Relaxed surfaces of TiSnF6 (Cc)

Miller indices refer to the conventional cell with roughly a = 6.5 Å, b = 7.6 Å, c = 9.6 Å, beta = 102.1°. A slab's termination, or an adsorbate's site, needn't be the most stable one. Unless it was free, the lattice is the bulk crystal's, which may come from another functional.

A (110) slab (36 F, 6 Sn and 6 Ti atoms), relaxed in r2SCAN with the first 16 atoms held:
48
Lattice="5.0304 0 0 -1.2979 9.5713 0 0 0 28.7068" pbc="T T F"
Sn 2.385 2.428 12.251
F 3.365 5.574 12.684
F -0.964 8.41 12.737
F 0.352 3.744 12.84
F 3.631 0.736 13.005
F 1.115 1.292 13.547
F 0.613 6.192 13.86
Ti -0.526 4.802 14.049
F 3.122 3.408 14.073
Ti 3.601 9.553 14.263
F 2.447 8.22 14.758
F 3.399 5.793 15.306
F -0.105 8.976 15.341
F 4.311 1.138 15.522
F 0.401 4.171 15.461
Sn 1.752 6.533 16.456
F -0.604 6.301 7.502
Sn 3.07 2.942 7.584
F 1.605 4.856 7.89
F 1.703 0.395 7.982
F 4.432 1.502 8.429
F 4.29 4.089 8.901
Ti 0.33 5.735 8.892
F 1.262 7.309 9.084
F 1.898 2.539 9.237
Ti 0.84 0.784 9.516
F 3.605 8.862 9.837
F 3.995 6.32 10.156
F 1.321 5.266 10.5
F 2.211 0.327 10.654
F 0.162 1.808 10.915
Sn 2.393 7.199 11.237
Sn 1.841 1.429 16.654
F 3.416 7.556 17.534
F 2.662 4.779 17.652
F 1.705 9.441 17.673
F -0.299 3.029 17.896
F 0.513 0.418 18.203
F 2.404 2.455 18.852
Ti 3.031 8.809 18.949
Ti 3.586 3.84 18.995
F -0.237 5.464 18.996
F 1.722 7.418 19.434
F -0.807 7.974 20.063
F 3.687 0.298 20.2
F 2.334 4.878 20.191
F 4.451 3.506 20.542
Sn 0.68 6.1 20.742

A (010) slab (36 F, 6 Sn and 6 Ti atoms), relaxed in r2SCAN with the first 16 atoms held:
48
Lattice="6.5139 0 0 -2.0046 9.4486 0 0 0 25.3678" pbc="T T F"
F 2.035 3.485 11.184
F 3.359 1.177 11.307
F 2.673 6.065 11.384
F 0.538 8.075 11.639
Sn -1.191 6.816 12.14
F 0.389 5.266 12.433
Ti 2.248 4.723 12.517
F 2.984 9.049 12.59
F 3.987 4.324 12.778
F 1.391 0.542 12.935
Ti 1.245 9.447 12.851
Sn -0.189 2.091 13.228
F 1.54 3.351 13.729
F 3.676 1.341 13.984
F 2.357 5.901 14.06
F 1.033 8.21 14.184
F 0.301 1.269 7.521
F 4.824 3.519 7.518
F -0.6 6.024 7.56
F 3.711 8.187 7.719
Ti 5.451 4.733 8.669
F 3.58 5.482 8.742
Ti 0.04 0.118 8.817
F -0.322 8.842 8.796
F 0.586 4.122 8.942
F 4.654 0.65 9.027
Sn 2.329 7.145 9.051
Sn 3.114 2.178 9.376
F 4.678 3.455 10.05
F -0.861 5.943 10.246
F 3.942 8.085 10.156
F 0.407 1.155 10.252
F 0.141 1.218 15.121
F -0.595 5.879 15.115
F 4.944 3.361 15.212
F 3.676 8.179 15.318
Sn 2.112 6.902 15.992
Sn 3.332 2.421 16.317
F 3.652 5.374 16.34
F -0.416 8.846 16.426
F 4.582 0.758 16.625
F 0.68 4.118 16.572
Ti -0.962 4.842 16.551
Ti 6.453 0.009 16.699
F 4.713 3.462 17.649
F 0.403 1.299 17.808
F -0.701 5.994 17.846
F 3.822 8.243 17.85

A (132) slab (72 F, 12 Sn and 12 Ti atoms), relaxed in r2SCAN with the first 34 atoms held:
96
Lattice="10.4961 0 0 -3.4978 10.928 0 0 0 28.7368" pbc="T T F"
Sn 7.09 2.186 11.707
F 7.918 5.197 12.845
F 6.662 0.447 12.879
Sn 6.554 6.964 12.888
F 3.091 5.819 13.038
F -0.068 5.959 13.123
F -0.085 0.474 13.158
Ti -0.878 4.347 13.226
F 0.738 10.426 13.248
F 8.516 2.723 13.289
F 5.475 2.744 13.521
Ti 2.499 9.655 13.495
F 4.213 9.113 13.634
F -2.149 7.97 13.663
Sn 2.658 0.991 13.764
F 0.645 3.561 13.785
F 1.814 8 13.879
F 3.486 4.002 14.902
Sn 2.122 5.768 14.945
F -1.268 10.18 14.936
F -1.341 4.624 15.095
F 5.995 4.764 15.18
F 2.481 10.207 15.216
F 4.084 1.528 15.346
Ti 5.185 3.152 15.283
F 6.802 9.231 15.305
F 1.042 1.549 15.578
Ti -1.934 8.459 15.552
F 3.915 6.774 15.72
F -0.219 7.918 15.691
F 6.709 2.366 15.843
Sn 5.224 10.724 15.821
F 7.878 6.805 15.936
Sn 8.186 4.573 17.003
F 8.41 6.445 7.381
F 4.529 0.846 7.597
Sn 5.545 4.937 7.947
F 6.23 6.945 8.66
F 5.181 3.028 9.018
Ti 8.103 6.658 9.114
F 2.771 1.946 9.217
F 7.259 4.806 9.181
Ti 4.587 1.221 9.331
F 3.949 5.452 9.295
F -1.697 8.349 9.276
F 6.31 0.732 9.599
F -3.254 10.764 9.633
F -0.9 5.886 9.701
F 0.388 10.364 9.744
Sn 1.109 3.211 9.773
F 1.917 6.491 10.653
F 7.482 6.914 10.98
F 8.816 0.77 11.141
F 2.531 4.026 11.092
Sn -0.043 8.788 11.078
F 4.487 1.571 11.17
F 0.914 1.728 11.213
Ti 3.508 5.779 11.156
F 4.358 7.343 11.228
Ti 6.98 10.875 11.392
F -0.595 3.913 11.469
F 5.07 4.903 11.591
F 2.191 9.249 11.667
F -1.646 10.252 11.737
F 6.414 9.196 11.757
F -0.838 2.725 17.033
F 4.903 8.929 17.034
F 4.617 3.456 17.137
F 2.4 8.058 17.2
F -1.888 9.025 17.259
F 10.242 0.178 17.394
Ti 0.752 1.75 17.359
F 1.729 3.415 17.406
Ti 4.224 7.276 17.571
F 7.434 0.374 17.692
F -0.466 5.434 17.678
F 5.762 6.42 17.694
Sn 0.858 9.367 17.688
F 3.235 5.623 17.82
F 2.27 1.009 17.969
Sn 3.275 3.787 18.84
F 5.306 1.527 18.878
F 0.423 7.669 18.937
F 0.27 2.009 19.263
F 4.015 7.648 19.277
F 2.39 9.924 19.294
Ti 6.761 0.654 19.446
F -1.979 6.551 19.373
F 7.671 2.45 19.501
F 1.38 5.101 19.551
Ti -0.292 6.001 19.617
F 8.596 0.25 19.997
F -1.022 4.272 20.052
Sn 9.319 2.196 20.814
F 6.425 0.815 21.194
F -0.098 6.496 21.292

A (101) slab (60 F, 10 Sn and 10 Ti atoms), relaxed in r2SCAN with the first 30 atoms held:
80
Lattice="7.6673 0 0 0 12.7217 0 0 0 26.6589" pbc="T T F"
F 1.376 0.806 11.656
F 2.457 7.167 11.656
F 6.622 3.638 11.76
F 3.739 4.904 11.81
F 4.879 9.999 11.76
F 0.094 11.265 11.81
F 6.367 0.715 12
F 5.134 7.076 12
Sn 3.29 1.68 12.052
Sn 0.544 8.041 12.052
F 1.5 3.407 12.218
F 0.251 5.832 12.188
F 2.333 9.768 12.218
F 3.583 12.193 12.188
Ti 0.167 4.184 13.205
Ti 3.666 10.544 13.205
F 6.291 4.986 14.075
F 5.21 11.347 14.075
F 2.788 1.457 14.179
F 7.573 2.723 14.229
F 1.045 7.818 14.179
F 3.928 9.084 14.229
F 1.3 4.895 14.419
F 2.534 11.256 14.419
Sn 4.377 5.86 14.471
Sn 7.124 12.221 14.471
F 5.334 1.226 14.637
F 4.084 3.651 14.607
F 6.167 7.587 14.637
F 7.417 10.012 14.607
F 2.206 3.875 7.408
F 1.628 10.235 7.408
F 3.809 1.758 7.698
F 0.024 8.119 7.698
F 5.025 4.151 7.777
F 6.476 10.512 7.777
Ti 3.509 3.315 8.442
Ti 0.325 9.676 8.442
F 3.221 5.254 9.399
F 0.613 11.615 9.399
Sn 6.804 3.819 9.486
Sn 4.697 10.18 9.486
F 7.446 1.49 9.66
F 4.055 7.851 9.66
F 2.5 2.649 9.853
F 4.971 2.921 9.878
F 1.333 9.009 9.853
F 6.53 9.282 9.878
F 5.668 5.694 10.011
F 5.833 12.055 10.011
Ti 4.05 6.336 10.717
Ti 7.451 12.697 10.717
Ti 3.935 1.984 15.515
Ti 7.566 8.345 15.515
F 2.304 2.8 16.235
F 1.53 9.16 16.235
F 3.598 0.58 16.615
F 5.104 5.724 16.616
F 0.235 6.941 16.615
F 6.397 12.085 16.616
Sn 0.853 4.213 16.821
Sn 2.981 10.573 16.821
F 2.631 5.431 16.948
F 1.203 11.792 16.948
F 0.053 1.57 17.056
F 4.719 2.806 17.084
F 3.781 7.931 17.056
F 6.782 9.166 17.084
Ti 7.507 0.076 18.042
Ti 3.994 6.437 18.042
F 1.863 3.479 18.678
F 1.97 9.84 18.678
F 6.122 0.718 18.976
Sn 3.74 2.667 19.03
F 4.31 4.682 18.985
F 5.379 7.079 18.976
Sn 0.093 9.028 19.03
F 7.191 11.043 18.985
F 1.177 0.436 19.177
F 2.656 6.797 19.177
